Relaxed crystal structures

IrO(O2)F (Immm), relaxed in r2SCAN+rVV10:
{"group": "Immm", "cell": {"a": 3.701, "b": 6.74, "c": 9.857}, "sites": [["Ir", "4g", 0, 0.2349, 0], ["O", "4h", 0, 0.2831, 0.5], ["O", "8l", 0, 0.3995, 0.157], ["F", "4i", 0, 0, 0.1357]]}

IrO(O2)F (Imma), relaxed in r2SCAN+rVV10:
{"group": "Imma", "cell": {"a": 7.237, "b": 7.25, "c": 9.896}, "sites": [["Ir", "4a", 0, 0, 0], ["Ir", "4c", 0.25, 0.25, 0.25], ["F", "4e", 0, 0.25, 0.9141], ["F", "4e", 0, 0.25, 0.3366], ["O", "16j", 0.1855, 0.0647, 0.125], ["O", "8i", 0.0832, 0.25, 0.6271]]}

IrO(O2)F (P21/c), relaxed in r2SCAN+rVV10:
{"group": "P2_1/c", "cell": {"a": 10.288, "b": 4.408, "c": 5.43, "beta": 97.93}, "sites": [["Ir", "4e", 0.1298, 0.0164, 0.188], ["O", "4e", 0.2003, 0.2852, -0.0163], ["O", "4e", 0.0459, 0.711, 0.3871], ["F", "4e", 0.2861, 0.7809, 0.2404], ["O", "4e", 0.4733, 0.1198, 0.9927]]}

IrO(O2)F (P-1), relaxed in r2SCAN+rVV10:
{"group": "P-1", "cell": {"a": 10.243, "b": 4.766, "c": 5.036, "alpha": 89.99, "beta": 103.09, "gamma": 84.87}, "sites": [["Ir", "2i", 0.174, 0.7131, 0.361], ["Ir", "2i", 0.1733, 0.2201, 0.8599], ["O", "2i", 0.0002, 0.5943, 0.251], ["O", "2i", 0.1224, 0.8932, 0.6633], ["O", "2i", 0.1225, 0.0597, 0.1633], ["O", "2i", 0.2298, 0.5415, 1.0618], ["O", "2i", 0.2316, 0.3701, 0.5629], ["F", "2i", 0.3494, 0.8249, 0.4773], ["F", "2i", 0.3486, 0.0403, 0.9781], ["O", "2i", 0.4969, 0.5163, 0.1145]]}

IrO(O2)F (P-1), relaxed in r2SCAN+rVV10:
{"group": "P-1", "cell": {"a": 5.45, "b": 4.476, "c": 41.294, "alpha": 93.83, "beta": 85.89, "gamma": 90}, "sites": [["Ir", "1a", 0, 0, 0], ["Ir", "1e", 0.5, 0.5, 0], ["Ir", "2i", 0.6324, 0.0387, 0.0629], ["Ir", "2i", 0.1325, 0.5389, 0.0629], ["Ir", "2i", 0.2664, 0.0766, 0.1258], ["Ir", "2i", 0.7664, 0.5787, 0.1258], ["Ir", "2i", -0.0909, 0.1313, 0.1892], ["Ir", "2i", 0.41, 0.6018, 0.1892], ["Ir", "2i", 0.1964, 1.1669, 0.3587], ["O", "2i", 0.1951, 0.3205, 0.0195], ["O", "2i", 0.6951, 0.2035, 0.0195], ["O", "2i", 0.4372, 0.7183, 0.0434], ["O", "2i", 0.9372, 0.8352, 0.0434], ["O", "2i", 0.828, 0.3589, 0.0824], ["O", "2i", 0.3281, 0.2429, 0.0824], ["O", "2i", 0.07, 0.7586, 0.1063], ["O", "2i", 0.5699, 0.8726, 0.1063], ["O", "2i", 0.4619, 0.3948, 0.1453], ["O", "2i", -0.0387, 0.2839, 0.1452], ["O", "2i", 0.7046, 0.8051, 0.1691], ["O", "2i", 0.2044, 0.9034, 0.1691], ["O", "2i", 0.1168, 0.4191, 0.2057], ["O", "2i", 0.6174, 0.3355, 0.2062], ["O", "2i", 0.1457, 0.349, 0.2688], ["O", "2i", 0.3581, 0.3487, 0.2737], ["O", "2i", 0.7407, 0.7142, 0.2894], ["O", "2i", 0.7439, 0.9766, 0.2963], ["O", "2i", 0.6459, 0.2973, 0.4315], ["O", "2i", 0.6535, 0.5149, 0.416], ["O", "2i", 0.1208, 0.9757, 0.4453], ["O", "2i", 0.2084, 0.756, 0.4552], ["O", "2i", 0.7601, 0.629, 0.489], ["O", "2i", 0.688, 0.8573, 0.4789], ["F", "2i", -0.1222, 0.9339, 0.2286], ["F", "2i", 0.3775, 0.847, 0.2287], ["F", "2i", 0.1556, 0.4223, 0.3959], ["F", "2i", 0.2367, 0.9107, 0.3213], ["F", "2i", -0.0719, 0.9481, 0.3737], ["F", "2i", 0.4065, 0.9331, 0.3797], ["F", "2i", -0.0128, 0.4023, 0.3376], ["F", "2i", 0.464, 0.3869, 0.3437]]}

IrO(O2)F (P21/c), relaxed in r2SCAN+rVV10:
{"group": "P2_1/c", "cell": {"a": 20.11, "b": 4.531, "c": 5.467, "beta": 93.63}, "sites": [["Ir", "4e", 0.0639, 0.002, 0.1826], ["Ir", "4e", 0.1909, -0.011, 0.5483], ["O", "4e", 0.0251, 0.6883, 0.3769], ["O", "4e", 0.103, 0.3124, -0.0096], ["O", "4e", 0.1528, 0.6905, 0.7442], ["F", "4e", 0.2312, 0.3046, 0.3516], ["F", "4e", 0.2752, 0.8043, 0.5674], ["O", "4e", 0.3715, 0.1107, 0.2072], ["O", "4e", 0.3951, 0.9039, 0.3177], ["O", "4e", 0.4891, 0.0995, 0.9363]]}

IrO(O2)F (P-1), relaxed in r2SCAN+rVV10:
{"group": "P-1", "cell": {"a": 5.446, "b": 4.484, "c": 15.333, "alpha": 89.03, "beta": 84.59, "gamma": 90.91}, "sites": [["Ir", "1a", 0, 0, 0], ["Ir", "1e", 0.5, 0.5, 0], ["Ir", "2i", 0.6389, -0.0062, 0.1703], ["Ir", "2i", 0.1201, 0.4955, 0.1697], ["O", "2i", 0.1924, 0.301, 0.0535], ["O", "2i", 0.694, 0.1902, 0.0522], ["O", "2i", 0.4292, 0.6959, 0.117], ["O", "2i", 0.9253, 0.7914, 0.1153], ["O", "2i", 0.8349, 0.2797, 0.2143], ["F", "2i", 0.3349, 0.2027, 0.225], ["F", "2i", 0.595, 0.771, 0.2763], ["F", "2i", 0.0913, 0.7023, 0.2771], ["O", "2i", 0.9158, 0.1233, 0.4017], ["O", "2i", 0.8266, 0.8956, 0.4331], ["O", "2i", 0.4144, 0.3873, 0.412], ["O", "2i", 0.3199, 0.6114, 0.4388]]}

IrO(O2)F (P-1), relaxed in r2SCAN+rVV10:
{"group": "P-1", "cell": {"a": 3.14, "b": 6.293, "c": 13.226, "alpha": 86.45, "beta": 86.34, "gamma": 89.87}, "sites": [["Ir", "2i", 0.0317, 0.2664, 0.3818], ["Ir", "2i", 0.4669, 0.233, 0.6219], ["O", "2i", 0.032, 0.9582, 0.38], ["O", "2i", 0.0335, 0.5754, 0.3782], ["O", "2i", 0.086, 0.4396, 0.11], ["O", "2i", 0.1218, 0.6247, 0.0819], ["O", "2i", 0.49, 0.0386, 0.0405], ["O", "2i", 0.4925, 0.744, 0.5279], ["F", "2i", 0.4273, 0.2099, 0.7649], ["F", "2i", 0.4422, 0.7227, 0.7164]]}

IrO(O2)F (P21/c), relaxed in r2SCAN+rVV10:
{"group": "P2_1/c", "cell": {"a": 4.52, "b": 4.525, "c": 23.27, "beta": 98.18}, "sites": [["Ir", "4e", 0.1776, 0.0668, 0.1511], ["Ir", "4e", 0.2768, 0.0668, 0.2866], ["O", "4e", 0.0338, 0.6249, 0.7183], ["O", "4e", 0.1043, 0.6468, 0.8442], ["O", "4e", 0.2175, 0.6439, 0.9809], ["O", "4e", 0.4197, 0.2414, 0.7183], ["O", "4e", 0.37, 0.7682, 0.0191], ["O", "4e", 0.4666, 0.7195, 0.6558], ["F", "4e", 0.0704, 0.136, 0.9091], ["F", "4e", 0.338, 0.2299, 0.591]]}
